Relaxed structures: Fm-3m ZrN(100) on I4/mcm CuAl2(110)

12 cells of ZrN(100) on 6 of CuAl2(110), with [011] along [1-1-1]; the film is strained by +1.3% and −4.5% in the plane and +0.7% along its normal. The learned potential PET-MAD placed the film on the substrate, for up to three pairs of terminations. DFT then relaxed up to 6 Å on each side of the interface, with the rest of the substrate held and the rest of the film rigid, and the same atoms of each slab alone.

The interface (72 Al, 36 Cu, 72 N and 72 Zr atoms), relaxed in r2SCAN+rVV10:
252
Lattice="-4.7912 8.4711 0 -9.5824 -8.4711 0 0 0 38.4" pbc="T T F"
Al -9.591 -7.723 6.677
Al -9.588 -4.974 6.675
Al -11.986 -3.487 6.677
Al -7.195 -3.487 6.677
Al -11.983 -0.738 6.675
Al -7.192 -0.738 6.675
Al -2.401 -0.738 6.675
Al -9.591 0.748 6.677
Al -4.8 0.748 6.677
Al -9.588 3.497 6.675
Al -4.796 3.497 6.675
Al -7.195 4.984 6.677
Al -7.191 -6.35 7.926
Al -9.587 -2.114 7.926
Al -4.796 -2.114 7.926
Al -7.191 2.121 7.926
Al -2.4 2.121 7.926
Al -4.796 6.357 7.926
Cu -10.784 -4.23 8.811
Cu -8.389 -4.231 8.814
Cu -5.992 -4.23 8.811
Cu -13.179 0.005 8.811
Cu -10.784 0.005 8.814
Cu -8.388 0.005 8.811
Cu -5.993 0.005 8.814
Cu -3.597 0.005 8.811
Cu -1.202 0.005 8.814
Cu -8.389 4.24 8.814
Cu -5.992 4.241 8.811
Cu -3.597 4.24 8.814
Al -9.588 -6.348 9.514
Al -11.984 -2.112 9.514
Al -7.192 -2.112 9.514
Al -2.401 -2.112 9.514
Al -9.588 2.123 9.514
Al -4.797 2.123 9.514
Al -7.189 -5.002 10.908
Al -9.586 -3.455 10.91
Al -4.794 -3.455 10.91
Al -9.585 -0.767 10.908
Al -4.793 -0.767 10.908
Al -11.981 0.781 10.91
Al -7.19 0.781 10.91
Al -2.399 0.781 10.91
Al -7.189 3.469 10.908
Al -2.398 3.469 10.908
Al -4.794 5.017 10.91
Al -4.793 7.704 10.908
Al -9.582 -6.353 12.234
Al -11.978 -2.118 12.234
Al -7.187 -2.118 12.234
Al -2.396 -2.118 12.234
Al -9.582 2.118 12.234
Al -4.791 2.118 12.234
Cu -10.781 -4.232 12.976
Cu -8.386 -4.234 12.988
Cu -5.989 -4.237 12.977
Cu -13.169 0.002 13.002
Cu -10.781 0.001 12.974
Cu -8.392 -0.001 13.002
Cu -6.003 0.004 13.002
Cu -3.594 0.001 12.978
Cu -1.187 -0.002 13.001
Cu -8.384 4.229 12.997
Cu -5.99 4.236 13.011
Cu -3.596 4.246 12.997
Al -9.598 -2.11 13.72
Al -4.801 -2.124 13.744
Al -11.964 2.113 13.721
Al -2.387 2.127 13.741
Al -7.21 2.113 13.804
Al -4.77 6.361 13.806
Al -9.555 -7.769 15.117
Al -9.597 -4.969 15.059
Al -11.978 -3.471 15.096
Al -7.172 -3.502 15.06
Al -11.971 -0.755 15.104
Al -7.215 -0.701 15.117
Al -2.374 -0.726 15.061
Al -4.814 0.725 15.061
Al -9.592 0.757 15.104
Al -9.582 3.473 15.097
Al -4.772 3.523 15.091
Al -7.207 4.95 15.092
Al -9.624 -2.102 16.372
Al -4.831 -2.149 16.391
Al -11.938 2.101 16.374
Al -2.356 2.149 16.387
Al -7.291 2.103 16.54
Al -4.686 6.371 16.542
Cu -8.384 -4.237 17.145
Cu -3.593 0 17.116
Cu -5.991 -4.281 17.22
Cu -10.778 -4.192 17.215
Cu -10.781 -0.003 17.179
Cu -5.989 4.237 17.238
Cu -6.002 -0.044 17.298
Cu -1.185 0.046 17.291
Cu -8.416 4.213 17.276
Cu -3.561 4.258 17.275
Al -9.549 -6.31 17.445
Al -7.225 -2.16 17.443
Al -2.428 -2.096 17.401
Cu -13.141 -0.04 17.386
Cu -8.42 0.042 17.371
Al -4.757 2.097 17.396
Al -11.777 -2.121 17.968
Al -9.78 2.113 17.966
Zr -7.612 -5.641 19.617
Zr -9.153 -2.857 19.625
Zr -3.592 -0.013 19.877
Zr -4.798 -4.214 20.022
N -11.403 -2.132 20.029
Zr -10.779 -0.012 20.007
N -10.155 2.107 20.029
Zr -2.387 4.188 20.017
Zr -6.396 -1.417 20.097
Zr -7.888 1.372 20.058
Zr -0.786 1.388 20.095
Zr -5.182 2.851 20.149
Zr -6.795 5.592 20.148
Zr -4.088 7.07 20.058
N -9.764 -4.917 20.209
N -7.003 -3.584 20.21
N -4.222 -2.106 20.203
N -8.602 -0.751 20.236
N -1.416 -0.719 20.208
N -12.957 0.726 20.236
N -5.769 0.691 20.209
N -2.963 2.081 20.202
N -7.359 3.489 20.236
N -4.617 4.953 20.236
N -11.964 -4.25 22.326
N -10.779 -0.014 22.323
N -3.592 -0.014 22.348
N -7.98 1.385 22.325
N -9.594 4.223 22.329
N -3.996 7.059 22.325
N -10.363 -7.061 22.361
N -7.58 -5.664 22.387
Zr -9.762 -4.936 22.394
Zr -7.005 -3.563 22.395
N -9.187 -2.835 22.384
Zr -11.368 -2.135 22.391
Zr -4.205 -2.126 22.436
N -6.404 -1.438 22.361
Zr -8.599 -0.738 22.411
Zr -1.413 -0.704 22.443
Zr -12.959 0.711 22.411
Zr -5.772 0.677 22.443
Zr -10.19 2.107 22.392
Zr -2.979 2.099 22.435
N -5.186 2.81 22.388
Zr -7.407 3.508 22.449
Zr -4.568 4.936 22.449
N -6.789 5.633 22.389
Zr -7.585 -5.661 24.725
N -9.781 -4.955 24.725
N -6.986 -3.544 24.725
Zr -9.182 -2.838 24.725
N -11.378 -2.132 24.725
N -4.191 -2.132 24.725
Zr -6.387 -1.426 24.725
N -8.583 -0.72 24.725
N -1.396 -0.72 24.725
Zr -10.779 -0.014 24.725
Zr -3.592 -0.014 24.725
N -12.975 0.692 24.725
N -5.788 0.692 24.725
Zr -7.984 1.398 24.725
Zr -0.797 1.398 24.725
N -10.18 2.104 24.725
N -2.993 2.104 24.725
Zr -5.189 2.81 24.725
N -7.385 3.516 24.725
Zr -9.581 4.222 24.725
Zr -2.394 4.222 24.725
N -4.59 4.928 24.725
Zr -6.786 5.633 24.725
Zr -3.991 7.045 24.725
N -7.585 -5.661 27.032
Zr -9.781 -4.955 27.032
Zr -6.986 -3.544 27.032
N -9.182 -2.838 27.032
Zr -11.378 -2.132 27.032
Zr -4.191 -2.132 27.032
N -6.387 -1.426 27.032
Zr -8.583 -0.72 27.032
Zr -1.396 -0.72 27.032
N -10.779 -0.014 27.032
N -3.592 -0.014 27.032
Zr -12.975 0.692 27.032
Zr -5.788 0.692 27.032
N -7.984 1.398 27.032
N -0.797 1.398 27.032
Zr -10.18 2.104 27.032
Zr -2.993 2.104 27.032
N -5.189 2.81 27.032
Zr -7.385 3.516 27.032
N -9.581 4.222 27.032
N -2.394 4.222 27.032
Zr -4.59 4.928 27.032
N -6.786 5.633 27.032
N -3.991 7.045 27.032
Zr -7.586 -5.663 29.319
Zr -9.183 -2.839 29.319
Zr -6.388 -1.427 29.319
Zr -10.78 -0.015 29.319
Zr -3.593 -0.015 29.319
Zr -7.985 1.397 29.319
Zr -0.798 1.397 29.319
Zr -5.19 2.808 29.319
Zr -9.582 4.22 29.319
Zr -2.396 4.22 29.319
Zr -6.788 5.632 29.319
Zr -3.993 7.044 29.319
N -9.781 -4.956 29.352
N -6.986 -3.544 29.352
N -11.378 -2.133 29.352
N -4.191 -2.132 29.352
N -8.583 -0.721 29.352
N -1.397 -0.721 29.352
N -12.975 0.691 29.352
N -5.788 0.691 29.352
N -10.18 2.103 29.352
N -2.994 2.103 29.352
N -7.386 3.515 29.352
N -4.591 4.927 29.352
Zr -9.781 -4.954 31.519
Zr -6.986 -3.542 31.519
Zr -11.378 -2.13 31.519
Zr -4.191 -2.131 31.519
Zr -8.583 -0.719 31.519
Zr -1.396 -0.719 31.519
Zr -12.975 0.693 31.519
Zr -5.788 0.693 31.519
Zr -10.18 2.105 31.519
Zr -2.993 2.105 31.519
Zr -7.385 3.517 31.519
Zr -4.59 4.929 31.519
N -7.584 -5.66 31.737
N -9.181 -2.837 31.737
N -6.386 -1.425 31.737
N -10.778 -0.013 31.737
N -3.591 -0.013 31.737
N -7.983 1.399 31.737
N -0.796 1.399 31.737
N -5.188 2.811 31.737
N -9.58 4.222 31.737
N -2.393 4.222 31.737
N -6.785 5.634 31.737
N -3.99 7.046 31.737

The strained slab of Fm-3m ZrN(100) alone (72 N and 72 Zr atoms), relaxed in r2SCAN+rVV10:
144
Lattice="-4.7912 8.4711 0 -9.5824 -8.4711 0 0 0 25.6" pbc="T T F"
N -9.78 -4.959 6.976
N -6.985 -3.547 6.976
N -11.377 -2.135 6.976
N -4.19 -2.135 6.976
N -8.582 -0.723 6.976
N -1.395 -0.723 6.976
N -12.974 0.689 6.976
N -5.787 0.689 6.976
N -10.179 2.1 6.976
N -2.992 2.1 6.976
N -7.384 3.512 6.976
N -4.589 4.924 6.976
Zr -7.584 -5.665 7.157
Zr -9.181 -2.841 7.157
Zr -6.386 -1.429 7.157
Zr -10.778 -0.017 7.157
Zr -3.591 -0.017 7.156
Zr -7.983 1.395 7.157
Zr -0.796 1.395 7.157
Zr -5.188 2.807 7.157
Zr -9.58 4.218 7.157
Zr -2.393 4.218 7.157
Zr -6.785 5.63 7.157
Zr -3.99 7.042 7.157
N -7.584 -5.665 9.331
N -9.181 -2.841 9.331
N -6.386 -1.429 9.331
N -10.778 -0.017 9.331
N -3.591 -0.017 9.331
N -7.983 1.394 9.331
N -0.796 1.394 9.331
N -5.188 2.806 9.331
N -9.58 4.218 9.331
N -2.393 4.218 9.331
N -6.785 5.63 9.331
N -3.99 7.042 9.331
Zr -9.78 -4.959 9.367
Zr -6.985 -3.547 9.367
Zr -11.377 -2.135 9.367
Zr -4.19 -2.135 9.367
Zr -8.582 -0.723 9.367
Zr -1.395 -0.723 9.367
Zr -12.974 0.688 9.367
Zr -5.787 0.688 9.367
Zr -10.179 2.1 9.367
Zr -2.992 2.1 9.367
Zr -7.384 3.512 9.367
Zr -4.589 4.924 9.367
Zr -7.584 -5.665 11.647
N -9.78 -4.959 11.647
N -6.985 -3.547 11.647
Zr -9.181 -2.841 11.647
N -11.377 -2.135 11.647
N -4.19 -2.135 11.647
Zr -6.386 -1.429 11.647
N -8.582 -0.723 11.647
N -1.395 -0.723 11.647
Zr -10.778 -0.017 11.647
Zr -3.591 -0.017 11.647
N -12.974 0.688 11.647
N -5.787 0.688 11.647
Zr -7.983 1.394 11.647
Zr -0.796 1.394 11.647
N -10.179 2.1 11.647
N -2.992 2.1 11.647
Zr -5.188 2.806 11.647
N -7.384 3.512 11.647
Zr -9.58 4.218 11.647
Zr -2.393 4.218 11.647
N -4.589 4.924 11.647
Zr -6.785 5.63 11.647
Zr -3.99 7.042 11.647
N -7.584 -5.665 13.954
Zr -9.78 -4.959 13.954
Zr -6.985 -3.547 13.954
N -9.181 -2.841 13.954
Zr -11.377 -2.135 13.954
Zr -4.19 -2.135 13.954
N -6.386 -1.429 13.954
Zr -8.582 -0.723 13.954
Zr -1.395 -0.723 13.954
N -10.778 -0.017 13.954
N -3.591 -0.017 13.954
Zr -12.974 0.688 13.954
Zr -5.787 0.688 13.954
N -7.983 1.394 13.954
N -0.796 1.394 13.954
Zr -10.179 2.1 13.954
Zr -2.992 2.1 13.954
N -5.188 2.806 13.954
Zr -7.384 3.512 13.954
N -9.58 4.218 13.954
N -2.393 4.218 13.954
Zr -4.589 4.924 13.954
N -6.785 5.63 13.954
N -3.99 7.042 13.954
Zr -7.585 -5.666 16.241
Zr -9.182 -2.842 16.241
Zr -6.387 -1.431 16.241
Zr -10.779 -0.019 16.241
Zr -3.592 -0.019 16.241
Zr -7.984 1.393 16.241
Zr -0.797 1.393 16.241
Zr -5.189 2.805 16.241
Zr -9.581 4.217 16.241
Zr -2.394 4.217 16.241
Zr -6.786 5.629 16.241
Zr -3.992 7.04 16.241
N -9.78 -4.96 16.273
N -6.985 -3.548 16.273
N -11.377 -2.136 16.273
N -4.19 -2.136 16.273
N -8.582 -0.724 16.273
N -1.395 -0.724 16.273
N -12.974 0.688 16.273
N -5.787 0.688 16.273
N -10.179 2.1 16.273
N -2.992 2.1 16.273
N -7.384 3.511 16.273
N -4.59 4.923 16.273
Zr -9.78 -4.958 18.441
Zr -6.985 -3.546 18.441
Zr -11.377 -2.134 18.441
Zr -4.19 -2.134 18.441
Zr -8.582 -0.722 18.441
Zr -1.395 -0.722 18.441
Zr -12.974 0.69 18.441
Zr -5.787 0.69 18.441
Zr -10.179 2.101 18.441
Zr -2.992 2.101 18.441
Zr -7.384 3.513 18.441
Zr -4.589 4.925 18.441
N -7.583 -5.664 18.659
N -9.18 -2.84 18.659
N -6.385 -1.428 18.659
N -10.777 -0.017 18.659
N -3.59 -0.017 18.659
N -7.982 1.395 18.659
N -0.795 1.395 18.659
N -5.187 2.807 18.659
N -9.579 4.219 18.659
N -2.392 4.219 18.659
N -6.784 5.631 18.659
N -3.989 7.043 18.659

The interface (72 Al, 36 Cu, 72 N and 72 Zr atoms), relaxed in r2SCAN+rVV10:
252
Lattice="-4.7912 8.4711 0 -9.5824 -8.4711 0 0 0 38.4" pbc="T T F"
Al -9.586 -6.35 6.608
Al -11.981 -2.114 6.608
Al -7.19 -2.114 6.608
Al -2.399 -2.114 6.608
Al -9.586 2.121 6.608
Al -4.795 2.121 6.608
Cu -10.781 -4.234 7.047
Cu -8.384 -4.235 7.043
Cu -5.99 -4.234 7.047
Cu -13.176 0.002 7.047
Cu -10.78 0 7.043
Cu -8.385 0.002 7.047
Cu -5.988 0 7.043
Cu -3.594 0.002 7.047
Cu -1.197 0 7.043
Cu -8.384 4.236 7.043
Cu -5.99 4.237 7.047
Cu -3.593 4.236 7.043
Al -7.187 -6.352 7.756
Al -9.583 -2.116 7.756
Al -4.792 -2.116 7.756
Al -7.187 2.119 7.756
Al -2.396 2.119 7.756
Al -4.792 6.355 7.756
Al -9.584 -7.717 9.149
Al -9.584 -4.982 9.148
Al -11.979 -3.481 9.149
Al -7.188 -3.481 9.149
Al -11.98 -0.746 9.148
Al -7.188 -0.746 9.148
Al -2.397 -0.746 9.148
Al -9.584 0.754 9.149
Al -4.792 0.754 9.149
Al -9.584 3.489 9.148
Al -4.793 3.489 9.148
Al -7.188 4.99 9.149
Al -7.186 -6.353 10.482
Al -9.582 -2.117 10.482
Al -4.791 -2.117 10.482
Al -7.186 2.118 10.482
Al -2.395 2.118 10.482
Al -4.791 6.354 10.482
Cu -10.78 -4.236 11.235
Cu -8.385 -4.236 11.235
Cu -5.989 -4.236 11.235
Cu -13.176 0 11.235
Cu -10.78 0 11.235
Cu -8.385 0 11.235
Cu -5.989 0 11.235
Cu -3.593 0 11.235
Cu -1.198 0 11.235
Cu -8.385 4.236 11.235
Cu -5.989 4.236 11.235
Cu -3.593 4.235 11.235
Al -9.582 -6.353 12.004
Al -11.978 -2.118 12.004
Al -7.187 -2.118 12.004
Al -2.396 -2.118 12.004
Al -9.582 2.118 12.004
Al -4.791 2.118 12.004
Al -7.182 -5.003 13.316
Al -9.581 -3.476 13.311
Al -4.777 -3.464 13.322
Al -9.597 -0.784 13.31
Al -4.799 -0.763 13.327
Al -2.402 0.735 13.342
Al -12 0.778 13.305
Al -7.194 0.769 13.324
Al -2.387 3.43 13.294
Al -7.178 3.473 13.328
Al -4.776 5.028 13.31
Al -4.8 7.72 13.326
Al -9.601 -6.377 14.704
Al -11.979 -2.13 14.7
Al -7.245 -2.109 14.697
Al -9.559 2.126 14.731
Al -4.796 2.107 14.742
Al -7.135 6.351 14.699
Cu -10.827 -0.01 15.347
Cu -3.558 4.223 15.332
Cu -10.759 -4.273 15.374
Cu -8.375 -4.245 15.419
Cu -6.001 -4.217 15.383
Cu -13.212 0.011 15.412
Cu -8.427 0.008 15.405
Cu -6.007 0.026 15.432
Cu -3.572 -0.032 15.436
Cu -5.953 4.237 15.404
Cu -1.207 -0.014 15.498
Cu -8.364 4.218 15.456
Al -4.796 -2.125 16.091
Al -7.216 -6.348 16.34
Al -9.613 -2.148 16.391
Al -2.382 2.099 16.438
Al -4.747 6.34 16.413
Al -7.197 2.142 16.657
Al -11.936 -3.515 17.421
Al -12.011 -0.844 17.429
Al -7.25 -0.745 17.415
Al -9.745 0.705 17.44
Al -4.649 3.525 17.445
Al -9.62 -4.997 17.478
Al -4.768 0.811 17.453
Al -9.648 3.457 17.472
Al -7.09 4.977 17.456
Al -9.497 -7.756 17.63
Al -7.257 -3.547 17.658
Al -2.358 -0.66 17.873
Zr -10.06 -2.834 19.75
Zr -6.025 2.866 19.895
Zr -1.62 1.471 20.049
Zr -4.792 7.113 19.993
Zr -8.398 -5.598 20.072
Zr -8.772 1.457 20.051
Zr -5.609 -4.211 20.203
Zr -7.242 -1.399 20.212
N -2.223 -0.674 20.235
Zr -11.558 0.043 20.168
Zr -4.442 0.041 20.209
Zr -3.258 4.266 20.151
Zr -7.613 5.662 20.202
N -8.991 -7.722 20.322
N -10.621 -4.889 20.34
N -7.854 -3.476 20.299
N -12.214 -2.081 20.304
N -5.022 -2.085 20.302
N -9.411 -0.754 20.328
N -6.619 0.767 20.341
N -3.795 2.138 20.323
N -11.018 2.159 20.316
N -8.193 3.54 20.336
N -5.421 5.017 20.333
N -8.411 -5.616 22.443
N -8.817 1.437 22.444
N -1.627 1.454 22.426
N -4.813 7.094 22.431
Zr -9.017 -7.73 22.515
Zr -10.605 -4.896 22.514
N -5.619 -4.205 22.48
Zr -7.832 -3.498 22.532
N -10.017 -2.792 22.51
Zr -12.198 -2.086 22.511
Zr -5.02 -2.086 22.548
N -7.217 -1.375 22.484
Zr -9.416 -0.69 22.516
Zr -2.214 -0.664 22.514
N -11.605 0.033 22.47
N -4.422 0.038 22.484
Zr -6.621 0.758 22.53
Zr -11.005 2.148 22.533
Zr -3.824 2.158 22.526
N -6.01 2.863 22.47
Zr -8.203 3.548 22.536
N -3.224 4.272 22.473
Zr -5.415 4.978 22.52
N -7.613 5.681 22.481
N -9.012 -7.731 24.839
Zr -8.413 -5.613 24.839
N -10.609 -4.907 24.839
Zr -5.619 -4.202 24.839
N -7.814 -3.496 24.839
Zr -10.011 -2.79 24.839
N -12.206 -2.084 24.839
N -5.02 -2.084 24.839
Zr -7.216 -1.378 24.839
N -9.412 -0.672 24.839
N -2.225 -0.672 24.839
Zr -11.607 0.034 24.839
Zr -4.421 0.034 24.839
N -6.617 0.74 24.839
Zr -8.813 1.446 24.839
Zr -1.626 1.446 24.839
N -11.009 2.152 24.839
N -3.822 2.152 24.839
Zr -6.018 2.858 24.839
N -8.214 3.564 24.839
Zr -3.223 4.269 24.839
N -5.419 4.975 24.839
Zr -7.615 5.681 24.839
Zr -4.82 7.093 24.839
Zr -9.012 -7.731 27.145
N -8.413 -5.613 27.145
Zr -10.609 -4.907 27.145
N -5.619 -4.202 27.145
Zr -7.814 -3.496 27.145
N -10.011 -2.79 27.145
Zr -12.206 -2.084 27.145
Zr -5.02 -2.084 27.145
N -7.216 -1.378 27.145
Zr -9.412 -0.672 27.145
Zr -2.225 -0.672 27.145
N -11.607 0.034 27.145
N -4.421 0.034 27.145
Zr -6.617 0.74 27.145
N -8.813 1.446 27.145
N -1.626 1.446 27.145
Zr -11.009 2.152 27.145
Zr -3.822 2.152 27.145
N -6.018 2.858 27.145
Zr -8.214 3.564 27.145
N -3.223 4.269 27.145
Zr -5.419 4.975 27.145
N -7.615 5.681 27.145
N -4.82 7.093 27.145
Zr -8.415 -5.615 29.432
Zr -5.62 -4.203 29.432
Zr -10.012 -2.791 29.432
Zr -7.217 -1.379 29.432
Zr -11.609 0.033 29.432
Zr -4.422 0.033 29.432
Zr -8.814 1.444 29.432
Zr -1.627 1.444 29.432
Zr -6.019 2.856 29.432
Zr -3.224 4.268 29.432
Zr -7.616 5.68 29.432
Zr -4.821 7.092 29.432
N -9.013 -7.732 29.465
N -10.61 -4.908 29.465
N -7.815 -3.496 29.465
N -12.207 -2.085 29.465
N -5.02 -2.085 29.465
N -9.412 -0.673 29.465
N -2.225 -0.673 29.465
N -6.617 0.739 29.465
N -11.009 2.151 29.465
N -3.822 2.151 29.465
N -8.214 3.563 29.465
N -5.419 4.975 29.465
Zr -9.012 -7.73 31.632
Zr -10.609 -4.906 31.632
Zr -7.815 -3.495 31.632
Zr -12.207 -2.083 31.632
Zr -5.02 -2.083 31.632
Zr -9.412 -0.671 31.632
Zr -2.225 -0.671 31.632
Zr -6.617 0.741 31.632
Zr -11.009 2.153 31.632
Zr -3.822 2.153 31.632
Zr -8.214 3.565 31.632
Zr -5.419 4.977 31.632
N -8.412 -5.612 31.851
N -5.618 -4.201 31.851
N -10.009 -2.789 31.851
N -7.215 -1.377 31.851
N -11.607 0.035 31.851
N -4.42 0.035 31.851
N -8.812 1.447 31.851
N -1.625 1.447 31.851
N -6.017 2.859 31.851
N -3.222 4.27 31.851
N -7.614 5.682 31.851
N -4.819 7.094 31.851
